Relaxed structures from a DFT study of an N vacancy near the interface of Si3N4 on the polar faces of Al0.25Ga0.75N

They can include metastable forms and reference structures, such as a clean host or a free molecule. Learned potentials proposed many of the starting structures, and made any amorphous part.

A periodic cell (Al40Ga110H42N291Si100, charge +1), relaxed in HSE06:
583
Lattice="11.0371 11.4701 0 -11.9201 11.4701 0 -0.3003 -0.2072 23.7841" pbc="T T T"
H -4.157 10.308 0.017
H 7.291 10.327 0.016
N 0.042 6.629 0.527
N -1.714 12.67 0.472
N 9.756 12.674 0.464
N -0.4 18.109 0.531
N -2.307 4.412 0.673
N -2.738 15.883 0.68
N 0.742 3.524 0.818
N 2.133 8.89 0.836
N -0.908 9.679 0.821
N -7.16 11.08 0.776
N 4.306 11.078 0.768
N -4.896 13.436 0.774
N 6.549 13.454 0.795
N 3.389 14.187 0.829
N 0.312 14.995 0.833
N -5.804 16.512 0.778
N 5.647 16.501 0.761
N 1.689 20.378 0.835
N -1.351 21.165 0.817
N 3.124 5.792 0.929
N -3.169 7.374 0.916
N -6.228 8.045 0.909
N 5.251 8.043 0.911
N -10.281 11.896 0.92
N -3.602 18.867 0.913
N -3.997 10.421 1.005
N 7.471 10.428 1.003
N 1.202 11.881 0.953
N 2.661 17.281 0.957
Ga -3.118 13.962 1.236
Ga 8.298 13.973 1.239
Al 0.396 1.684 1.339
Ga -1.335 7.859 1.331
Al -2.214 10.966 1.32
Al 9.249 10.976 1.313
Ga -1.766 19.341 1.332
Ga 2.564 4.09 1.383
Ga -0.536 4.883 1.387
Ga -3.648 5.576 1.439
Ga 1.792 7.043 1.355
Al 0.848 10.185 1.418
Ga -5.365 11.735 1.425
Ga 6.095 11.75 1.42
Ga -8.562 12.304 1.409
Ga 2.926 12.366 1.434
Al -0.021 13.148 1.353
Ga 5.245 14.665 1.393
Ga -0.953 16.35 1.393
Ga -4.041 17.08 1.446
Ga 1.35 18.524 1.369
Al 0.4 21.659 1.408
Al 4.775 6.278 1.454
Ga -4.483 8.629 1.543
Ga 6.991 8.644 1.544
Ga -7.572 9.316 1.496
Ga 3.906 9.334 1.492
Ga -5.997 14.731 1.464
Ga 2.142 15.568 1.454
Al 4.325 17.739 1.451
N -2.682 2.517 3.246
N -2.243 10.937 3.234
N 9.232 10.94 3.229
N -3.12 13.987 3.244
N 0.363 1.754 3.252
N 2.596 4.035 3.332
N -0.507 4.845 3.297
N 1.744 7.102 3.349
N -1.37 7.84 3.289
N 0.869 10.071 3.324
N -8.411 12.444 3.33
N -0.076 13.227 3.268
N -0.949 16.321 3.305
N -1.808 19.319 3.289
N 0.43 21.558 3.313
N -3.648 5.549 3.362
N -6.648 6.333 3.37
N 4.832 6.33 3.365
N -4.525 8.615 3.449
N 6.954 8.616 3.45
N -7.575 9.328 3.416
N 3.903 9.321 3.415
N -5.381 11.68 3.365
N 6.089 11.677 3.367
N 3.057 12.427 3.379
N -6.239 14.795 3.352
N 5.223 14.794 3.352
N 2.138 15.528 3.4
N -4.082 17.025 3.364
N 1.296 18.59 3.365
Ga -1.38 1.244 3.935
Ga 0.81 3.518 3.94
Ga -2.273 4.287 3.947
Al 3.05 5.823 3.899
Ga -0.923 9.645 3.931
Ga -10.232 11.925 3.907
Ga 1.253 11.914 3.915
Ga -1.808 12.71 3.943
Ga 6.558 13.486 3.925
Al 2.604 17.302 3.918
Ga -1.367 21.125 3.927
Ga -0.026 6.607 3.985
Ga -3.142 7.34 3.977
Al -6.256 8.078 4.015
Al 5.221 8.086 4.013
Al 2.146 8.849 3.99
Ga -4.012 10.429 3.971
Ga 7.457 10.44 3.969
Ga -7.121 11.145 4.024
Ga 4.348 11.146 4.034
Ga -4.893 13.467 3.951
Ga -8.01 14.229 3.973
Ga 3.466 14.227 3.987
Ga 0.37 14.992 3.964
Ga -2.705 15.76 3.952
Al -5.817 16.55 3.982
Al 5.65 16.527 3.972
Ga -0.467 18.082 3.992
Ga -3.578 18.824 3.982
Al 1.702 20.328 3.994
N 3.004 5.833 5.825
N 2.561 17.315 5.844
N -1.374 1.228 5.885
N 0.787 3.545 5.894
N -2.22 4.299 5.894
N -5.367 5.043 5.856
N -0.025 6.557 5.931
N -3.138 7.36 5.91
N -6.282 8.131 5.89
N 5.197 8.126 5.889
N 2.17 8.845 5.89
N -9.31 8.855 5.891
N -0.938 9.649 5.879
N -4.051 10.456 5.918
N 7.428 10.456 5.918
N -10.213 11.936 5.872
N 1.257 11.928 5.887
N -1.818 12.697 5.891
N -4.925 13.429 5.902
N 6.551 13.428 5.896
N -8.016 14.222 5.905
N 3.457 14.22 5.927
N 0.338 15.014 5.917
N -2.663 15.77 5.897
N -5.806 16.513 5.855
N -0.468 18.03 5.939
N -3.578 18.832 5.913
N -1.377 21.125 5.875
N -7.106 11.135 5.969
N 4.373 11.128 5.982
Ga 0.391 1.74 6.547
Ga -2.713 2.498 6.509
Ga 2.575 4.049 6.517
Al -0.489 4.8 6.513
Ga -3.601 5.556 6.496
Ga -6.701 6.32 6.514
Ga 4.775 6.32 6.512
Al 1.728 7.088 6.484
Ga -1.36 7.871 6.532
Ga -4.498 8.642 6.506
Ga 6.98 8.646 6.506
Al -7.58 9.366 6.519
Al 3.898 9.363 6.521
Ga -10.641 10.149 6.544
Ga 0.838 10.143 6.545
Ga -2.261 10.915 6.545
Ga 9.216 10.918 6.541
Al -5.367 11.68 6.534
Al 6.11 11.684 6.53
Ga -3.146 13.97 6.519
Ga -6.246 14.731 6.534
Ga 5.231 14.729 6.531
Ga 2.133 15.522 6.521
Al -0.93 16.272 6.524
Ga -4.037 17.03 6.501
Al 1.286 18.565 6.49
Ga -1.8 19.347 6.534
Ga -8.46 12.437 6.56
Ga 3.016 12.434 6.562
Ga -0.049 13.206 6.557
N -2.718 2.5 8.449
N -0.481 4.786 8.408
N -3.648 5.552 8.43
N 1.731 7.09 8.373
N -4.53 8.626 8.447
N 6.948 8.625 8.447
N -7.553 9.331 8.407
N 3.925 9.326 8.409
N -5.381 11.686 8.432
N 6.098 11.685 8.433
N -0.926 16.26 8.417
N -4.09 17.023 8.432
N 1.288 18.567 8.378
N 0.422 1.7 8.514
N 2.616 4.004 8.472
N -6.649 6.315 8.472
N 4.828 6.312 8.468
N -1.369 7.907 8.47
N -10.629 10.193 8.512
N 0.849 10.187 8.516
N -2.264 10.912 8.493
N 9.215 10.914 8.49
N -8.492 12.472 8.516
N 2.984 12.47 8.522
N -0.022 13.169 8.525
N -3.16 13.971 8.455
N -6.287 14.753 8.485
N 5.193 14.753 8.487
N 2.172 15.478 8.48
N -1.811 19.382 8.473
Ga -2.275 4.308 9.024
Al -5.37 5.032 9.05
Ga -0.035 6.599 9.022
Ga -3.162 7.357 9.015
Al -6.254 8.089 9.027
Al 5.224 8.088 9.028
Ga -2.717 15.78 9.031
Ga -0.477 18.073 9.026
Ga -3.603 18.83 9.017
Ga -1.387 1.235 9.105
Ga 0.847 3.514 9.127
Ga 3.024 5.812 9.09
Ga -9.322 8.858 9.108
Ga 2.157 8.853 9.107
Ga -4.049 10.407 9.087
Ga 7.429 10.408 9.085
Ga -7.165 11.133 9.066
Ga 4.313 11.132 9.063
Ga -1.828 12.703 9.11
Ga -4.936 13.467 9.094
Ga 6.542 13.468 9.09
Al -8.019 14.228 9.104
Al 3.459 14.227 9.102
Ga 0.405 14.985 9.13
Al -5.811 16.503 9.051
Ga 2.583 17.285 9.091
Ga -0.916 9.69 9.19
Al -10.2 11.924 9.162
Al 1.279 11.921 9.165
Ga -1.357 21.164 9.19
N -2.281 4.311 10.947
N -5.35 4.999 10.943
N -0.017 6.638 10.945
N -3.136 7.38 10.922
N -6.268 8.084 10.914
N 5.211 8.08 10.915
N -5.792 16.468 10.943
N -0.459 18.11 10.949
N -3.577 18.849 10.924
N -1.408 1.293 11.047
N 2.965 5.837 11.036
N -4.049 10.41 11.049
N 7.431 10.408 11.047
N -7.212 11.046 11.004
N 4.266 11.043 11.002
N -8.017 14.234 11.001
N 3.462 14.234 11.001
N -2.724 15.781 10.952
N 2.523 17.311 11.037
N 0.822 3.495 11.122
N -9.301 8.806 11.075
N 2.178 8.802 11.074
N -10.233 11.921 11.082
N 1.246 11.918 11.087
N -1.851 12.763 11.051
N -4.882 13.449 11.062
N 6.597 13.448 11.059
N 0.379 14.965 11.125
N -0.921 9.751 11.208
N -1.362 21.223 11.207
Ga -0.51 4.862 11.524
Ga -0.951 16.333 11.527
Al 0.355 1.707 11.643
Al -2.691 2.577 11.574
Ga -3.617 5.617 11.579
Ga -6.695 6.269 11.558
Ga 4.783 6.267 11.56
Ga -1.381 7.896 11.602
Ga -4.497 8.593 11.564
Ga 6.982 8.592 11.565
Al -7.553 9.262 11.601
Al 3.926 9.261 11.6
Ga -5.455 11.636 11.597
Ga 6.024 11.636 11.592
Al -0.086 13.176 11.645
Al -3.133 14.047 11.577
Ga -6.251 14.697 11.632
Ga 5.228 14.697 11.628
Ga -4.059 17.088 11.581
Ga -1.823 19.368 11.604
Al 1.668 7.069 11.675
Ga -8.446 12.435 11.704
Ga 3.035 12.434 11.702
Al 1.227 18.541 11.677
Ga 2.604 4.055 11.785
Ga -2.347 11.025 11.755
Ga 9.131 11.026 11.753
Ga 2.163 15.526 11.782
Ga -10.537 10.117 11.865
Ga 0.943 10.114 11.864
H 0.244 1.505 13.223
H -0.203 12.978 13.224
H -8.223 12.588 13.287
H 3.266 12.589 13.285
N -2.537 2.943 13.38
N -5.827 11.497 13.43
N 5.652 11.492 13.425
N -2.98 14.413 13.383
N -0.685 5.196 13.451
N -3.404 5.766 13.493
N -6.472 6.101 13.455
N 5.005 6.097 13.457
N 1.385 7.152 13.548
N -1.495 7.809 13.494
N -4.507 8.275 13.451
N 6.97 8.271 13.452
N -1.126 16.667 13.454
N -3.846 17.234 13.495
N 0.942 18.629 13.549
N -1.938 19.28 13.496
N -7.429 8.687 13.553
N 4.05 8.682 13.554
N 2.946 4.274 13.664
N -6.352 14.607 13.737
N 5.127 14.608 13.733
N 2.503 15.75 13.659
N -9.91 9.837 13.816
N 1.569 9.829 13.814
N -2.904 11.474 13.809
N 8.576 11.474 13.806
H -0.021 4.532 13.876
Si -2.329 4.563 13.926
H -7.221 9.62 13.943
H 4.257 9.615 13.944
H 6.096 14.863 13.948
Si -2.77 16.033 13.928
H -0.462 16.004 13.878
Si -3.091 7.408 14.005
Si -5.998 7.612 14.042
Si 5.48 7.609 14.043
H -5.382 14.863 13.95
Si -3.534 18.876 14.007
Si -0.223 6.837 14.113
Si -0.665 18.309 14.115
Si -7.375 16.119 14.222
Si 4.104 16.122 14.216
H 0.449 2.65 14.309
Si 2.376 8.343 14.315
H 0.006 14.121 14.309
Si 1.934 19.82 14.314
H -2.165 10.983 14.361
H 9.315 10.982 14.358
Si -4.526 11.196 14.493
Si 6.952 11.193 14.489
Si -6.308 12.826 14.461
Si 5.166 12.822 14.454
Si -3.08 13.197 14.568
Si 8.397 13.196 14.565
N 0.551 3.39 15.012
N 0.11 14.86 15.012
Si 2.17 3.905 15.131
Si -10.583 10.608 15.114
Si 0.895 10.605 15.108
Si 1.729 15.378 15.126
N -4.658 12.862 15.157
N 6.819 12.859 15.151
N -10.393 12.279 15.394
N 1.084 12.276 15.379
N -0.808 10.654 15.528
N -1.25 22.126 15.531
N -2.28 4.316 15.593
N -2.72 15.785 15.595
N -3.025 7.857 15.712
N -8.555 14.217 15.721
N 2.924 14.218 15.709
N -3.468 19.321 15.714
N -1.381 1.839 15.766
N -5.8 7.661 15.754
N 5.677 7.653 15.755
N -4.896 10.187 15.796
N 6.581 10.18 15.788
N 4.215 11.947 15.769
N -7.26 11.954 15.778
N -1.822 13.309 15.768
N -0.396 6.787 15.866
N 4.252 16.311 15.949
N -0.84 18.257 15.868
Si -0.867 3.46 16.024
N 2.8 8.044 16.009
N -8.677 8.054 16.007
Si -1.307 14.93 16.026
N -7.226 16.307 15.956
Si -0.101 0.811 16.138
Si -0.539 12.281 16.133
Si 2.58 12.656 16.143
H -2.446 5.106 16.2
Si -8.896 12.656 16.156
H -2.886 16.575 16.202
N 1.938 5.251 16.263
Si -4.453 8.593 16.291
Si 7.023 8.588 16.289
N 1.495 16.726 16.256
Si -1.683 7.583 16.745
Si -7.114 7.938 16.748
N 1.277 10.023 16.747
Si -2.127 19.049 16.748
Si 4.364 7.93 16.751
N -10.205 10.023 16.753
Si -6.218 10.873 16.781
Si 5.26 10.868 16.775
Si 4.086 14.821 16.843
H -5.516 13.527 16.948
H 5.963 13.528 16.925
Si -7.392 14.819 16.855
Si 0.48 5.752 17.006
Si 0.039 17.221 17.007
Si 3.431 5.396 17.064
Si -0.373 10.2 17.146
Si 2.989 16.871 17.057
Si -0.818 21.67 17.149
Si -8.978 9.166 17.448
Si 2.501 9.163 17.444
N -7.246 9.584 17.386
N 4.233 9.578 17.379
N -0.424 4.218 17.467
N -0.865 15.686 17.471
N -6.237 13.84 17.604
N 5.239 13.834 17.581
H -4.685 6.061 17.698
H -5.13 17.516 17.706
N -1.189 8.917 17.786
N -9.315 12.829 17.809
N 2.143 12.833 17.788
N -1.634 20.385 17.787
N -0.155 0.315 17.861
N -2.091 6.436 17.941
N -0.593 11.785 17.858
N -2.534 17.899 17.945
N 4.047 6.703 17.961
N -4.41 8.774 18.008
N 7.065 8.766 18.006
N -5.095 11.596 18.047
N 6.39 11.593 18.032
N 3.601 18.181 17.954
N 3.495 4.011 18.077
N 3.048 15.483 18.063
H -9.879 12.094 18.206
H 1.582 12.098 18.188
N 0.589 6.748 18.441
N 0.148 18.219 18.442
H -3.173 13.611 18.494
H 8.285 13.619 18.514
Si -3.562 6.002 18.648
Si -4.122 10.365 18.732
Si 7.351 10.359 18.728
Si -4.003 17.463 18.653
Si -9.251 14.209 18.812
Si 2.224 14.207 18.794
Si -1.434 3.895 18.9
Si -1.873 15.363 18.907
N -1.847 2.213 18.97
Si -6.023 12.757 19.029
Si 5.454 12.755 19.009
N -2.283 13.681 18.977
N -3.138 4.438 19.197
Si -0.927 6.518 19.224
N 2.099 8.848 19.183
N -9.379 8.85 19.188
N -3.587 15.899 19.21
Si -1.366 17.985 19.227
N 8.96 10.673 19.35
Si -1.564 12.157 19.269
Si 9.901 12.157 19.265
N -2.513 10.676 19.352
Si -1.38 9.302 19.483
Si -1.827 20.769 19.484
Si -4.993 8.132 19.569
Si 6.484 8.123 19.568
Si 4.25 6.281 19.684
Si 3.818 17.756 19.672
N 1.275 3.034 19.819
Si 1.586 7.271 19.785
N -6.953 11.435 19.849
N 4.53 11.41 19.813
N 0.85 14.507 19.823
Si 1.148 18.74 19.785
N -0.567 4.984 19.931
N -1.004 16.451 19.935
N -8.15 13.788 20.04
N 3.359 13.771 19.984
N 4.969 16.384 20.031
N 2.542 5.864 20.129
N -3.994 6.87 20.101
N -6.598 7.936 20.126
N 4.88 7.925 20.129
N -6.531 16.372 20.095
N 2.108 17.337 20.126
N -4.439 18.329 20.104
N -1.594 7.78 20.168
N -4.855 9.762 20.172
N 6.626 9.751 20.169
N 5.943 13.962 20.224
N -2.038 19.247 20.169
Si -4.388 4.062 20.29
N -5.548 13.957 20.258
Si -4.84 15.531 20.306
N -0.036 9.893 20.436
Si -9.776 10.066 20.424
Si 1.709 10.067 20.421
N -9.799 11.791 20.373
N 1.689 11.793 20.358
N -0.482 21.362 20.437
Si 1.105 4.664 20.459
Si 0.673 16.133 20.463
Si 4.441 14.844 20.611
Si 4.771 9.743 20.652
Si -6.704 9.751 20.655
Si -8.176 12.218 20.691
Si 3.322 12.208 20.653
Si -7.047 14.826 20.676
Si 1.101 1.602 20.891
Si 0.682 13.075 20.9
H -0.842 22.174 20.95
N -0.513 0.937 20.989
H -0.393 10.705 20.952
N -0.938 12.412 20.992
Si -2.8 7.382 21.316
H 0.138 8.23 21.35
Si -3.242 18.846 21.317
H -0.307 19.695 21.346
N 0.683 7.369 21.4
N 0.243 18.839 21.399
N -8.347 9.903 21.525
N 3.13 9.892 21.519
Si -4.223 10.098 21.765
Si 7.248 10.088 21.765
N -4.145 4.332 22.031
N 7.917 11.743 22.02
N -3.55 11.752 22.016
N -4.586 15.799 22.048
N 0.755 4.831 22.176
N -1.948 6.037 22.214
N -3.289 8.75 22.177
N 8.186 8.739 22.179
N 0.323 16.301 22.18
N -2.385 17.502 22.216
N 5.521 10.147 22.255
N -5.953 10.161 22.261
H -4.358 12.312 22.303
H 7.111 12.292 22.334
N 3.618 12.413 22.331
N 4.057 15.118 22.268
Si -1.685 1.252 22.365
N 1.619 2.295 22.392
N -1.396 3.036 22.374
H -6.031 6.146 22.395
H 5.433 6.146 22.433
N -7.903 12.419 22.392
Si -2.11 12.728 22.361
N 1.218 13.768 22.393
N -1.821 14.505 22.384
N -7.424 15.087 22.357
Si -0.182 6.244 22.483
Si -0.616 17.712 22.488
Si -2.539 4.413 22.682
Si -2.966 15.879 22.687
Si -7.433 10.829 22.805
Si 4.044 10.831 22.801
Si -6.164 16.226 22.8
Si 5.309 16.226 22.788
Si 0.326 3.354 22.875
Si 2.974 13.885 22.892
Si -0.076 14.821 22.893
Si -8.582 13.888 22.966
H 1.903 8.681 23.6
H -1.256 9.457 23.583
H 1.46 20.151 23.599
H -1.705 20.936 23.579
H -3.523 7.33 23.691
H -6.498 7.885 23.674
H 4.981 7.895 23.677
H -3.955 18.83 23.688
